Relaxed surfaces of CAl2Cd2 (R-3m)

Miller indices refer to the conventional cell with roughly a = 3.1 Å, c = 27.9 Å. A slab's termination, or an adsorbate's site, needn't be the most stable one. Unless it was free, the lattice is the bulk crystal's, which may come from another functional.

A (01-15) slab (8 Al, 4 C and 8 Cd atoms), relaxed in RPBE:
20
Lattice="3.1546 0 0 1.5773 10.6633 0 0 0 22.5454" pbc="T T F"
Cd 1.587 1.814 7.012
Cd 3.167 4.466 7.236
Al 3.15 9.711 7.397
C 1.573 8.471 7.644
Al 3.149 7.133 7.904
Al 1.571 8.523 9.74
Cd 1.565 0.565 9.901
C 3.146 7.168 10.037
Cd 3.144 3.276 10.15
Al 1.568 5.822 10.437
Al 3.146 7.345 12.14
Cd 1.57 9.891 12.427
C 1.567 5.999 12.54
Cd 1.571 1.939 12.676
Al 3.143 4.644 12.837
Al 1.564 6.034 14.673
C 3.141 4.696 14.933
Al 1.564 3.456 15.18
Cd 1.547 8.7 15.341
Cd 1.549 0.69 15.565

A (01-15) slab with O added as an adsorbate (16 Al, 8 C, 16 Cd and 1 O atoms), relaxed in RPBE with the first 20 atoms held:
41
Lattice="6.3091 0 0 1.5773 10.6633 0 0 0 22.5454" pbc="T T F"
Cd 1.587 1.814 5.762
Cd 4.742 1.814 5.762
Cd 3.167 4.466 5.986
Cd 6.321 4.466 5.986
Al 3.15 9.711 6.147
Al 6.304 9.711 6.147
C 1.573 8.471 6.394
C 4.727 8.471 6.394
Al 3.149 7.133 6.654
Al 6.304 7.133 6.654
Al 1.571 8.523 8.49
Al 4.725 8.523 8.49
Cd 1.565 0.565 8.651
Cd 4.72 0.565 8.651
C 3.146 7.168 8.787
C 6.301 7.168 8.787
Cd 3.144 3.276 8.9
Cd 6.299 3.276 8.9
Al 1.568 5.822 9.187
Al 4.722 5.822 9.187
Al 3.142 7.345 10.867
Al 6.299 7.356 10.916
Cd 1.581 9.88 11.14
Cd 4.694 9.898 11.133
C 1.578 6.022 11.301
C 4.705 6.027 11.306
Cd 1.546 1.941 11.387
Cd 4.744 1.901 11.407
Al 3.133 4.58 11.477
Al 6.295 4.703 11.619
Al 1.732 5.992 13.393
Al 4.537 6.004 13.398
C 3.129 4.401 13.537
C 6.287 4.853 13.734
Cd 6.279 8.808 13.707
Al 1.449 3.423 13.929
Al 4.818 3.422 13.879
O 3.126 7.061 13.947
Cd 3.124 9.29 13.961
Cd 6.343 1.015 14.323
Cd 3.294 0.901 14.435

A (01-15) slab with O added as an adsorbate (16 Al, 8 C, 16 Cd and 1 O atoms), relaxed in RPBE with the first 20 atoms held:
41
Lattice="6.3091 0 0 1.5773 10.6633 0 0 0 22.5454" pbc="T T F"
Cd 1.587 1.814 5.762
Cd 4.742 1.814 5.762
Cd 3.167 4.466 5.986
Cd 6.321 4.466 5.986
Al 3.15 9.711 6.147
Al 6.304 9.711 6.147
C 1.573 8.471 6.394
C 4.727 8.471 6.394
Al 3.149 7.133 6.654
Al 6.304 7.133 6.654
Al 1.571 8.523 8.49
Al 4.725 8.523 8.49
Cd 1.565 0.565 8.651
Cd 4.72 0.565 8.651
C 3.146 7.168 8.787
C 6.301 7.168 8.787
Cd 3.144 3.276 8.9
Cd 6.299 3.276 8.9
Al 1.568 5.822 9.187
Al 4.722 5.822 9.187
Al 6.293 7.324 10.866
Al 3.152 7.355 10.89
Cd 1.557 9.918 11.066
Cd 4.741 9.938 11.083
C 1.541 6.004 11.278
C 4.75 5.991 11.27
Cd 1.615 2 11.533
Cd 4.71 2.006 11.54
Al 6.295 4.567 11.653
Al 3.145 4.711 11.651
Al 1.486 6.135 13.363
Al 4.793 6.161 13.363
C 3.145 5.054 13.686
Cd 3.13 8.696 13.745
C 6.308 4.619 13.799
Cd 6.306 8.618 13.803
Cd 6.314 0.781 14.006
Al 1.8 3.631 14.171
Al 4.506 3.641 14.171
Cd 3.198 0.499 14.267
O 3.158 2.689 15.003

A (01-15) slab with O added as an adsorbate (16 Al, 8 C, 16 Cd and 1 O atoms), relaxed in RPBE with the first 20 atoms held:
41
Lattice="6.3091 0 0 1.5773 10.6633 0 0 0 22.5454" pbc="T T F"
Cd 1.587 1.814 5.762
Cd 4.742 1.814 5.762
Cd 3.167 4.466 5.986
Cd 6.321 4.466 5.986
Al 3.15 9.711 6.147
Al 6.304 9.711 6.147
C 1.573 8.471 6.394
C 4.727 8.471 6.394
Al 3.149 7.133 6.654
Al 6.304 7.133 6.654
Al 1.571 8.523 8.49
Al 4.725 8.523 8.49
Cd 1.565 0.565 8.651
Cd 4.72 0.565 8.651
C 3.146 7.168 8.787
C 6.301 7.168 8.787
Cd 3.144 3.276 8.9
Cd 6.299 3.276 8.9
Al 1.568 5.822 9.187
Al 4.722 5.822 9.187
Al 3.147 7.342 10.876
Al 6.302 7.338 10.88
Cd 1.573 9.895 11.156
C 1.567 5.995 11.274
C 4.717 6.026 11.31
Cd 4.743 9.852 11.252
Cd 1.566 1.933 11.425
Cd 4.741 1.948 11.383
Al 3.147 4.645 11.573
Al 6.279 4.637 11.571
Al 1.549 6.027 13.38
Al 4.716 6 13.461
C 3.122 4.706 13.67
C 6.288 4.687 13.661
Al 1.554 3.448 13.895
Al 4.701 3.432 13.872
Cd 6.665 8.629 13.912
Cd 3.184 9.007 13.983
Cd 3.445 0.784 14.124
O 4.757 7.519 14.324
Cd 0.218 0.941 14.396

A (01-15) slab (16 Al, 8 C and 16 Cd atoms), relaxed in RPBE with the first 20 atoms held:
40
Lattice="6.3091 0 0 1.5773 10.6633 0 0 0 22.5454" pbc="T T F"
Cd 1.587 1.814 5.762
Cd 4.742 1.814 5.762
Cd 3.167 4.466 5.986
Cd 6.321 4.466 5.986
Al 3.15 9.711 6.147
Al 6.304 9.711 6.147
C 1.573 8.471 6.394
C 4.727 8.471 6.394
Al 3.149 7.133 6.654
Al 6.304 7.133 6.654
Al 1.571 8.523 8.49
Al 4.725 8.523 8.49
Cd 1.565 0.565 8.651
Cd 4.72 0.565 8.651
C 3.146 7.168 8.787
C 6.301 7.168 8.787
Cd 3.144 3.276 8.9
Cd 6.299 3.276 8.9
Al 1.568 5.822 9.187
Al 4.722 5.822 9.187
Al 3.145 7.333 10.896
Al 6.3 7.333 10.895
Cd 4.724 9.92 11.149
Cd 1.569 9.92 11.151
C 1.567 5.99 11.273
C 4.722 5.99 11.273
Cd 1.559 1.956 11.416
Cd 4.713 1.958 11.415
Al 3.145 4.625 11.58
Al 6.299 4.625 11.579
Al 1.567 6.07 13.373
Al 4.723 6.069 13.373
C 3.144 4.73 13.683
C 6.299 4.73 13.683
Cd 3.145 8.64 13.748
Cd 6.299 8.642 13.751
Al 1.567 3.471 13.897
Al 4.721 3.47 13.896
Cd 3.16 0.791 14.146
Cd 6.313 0.795 14.15
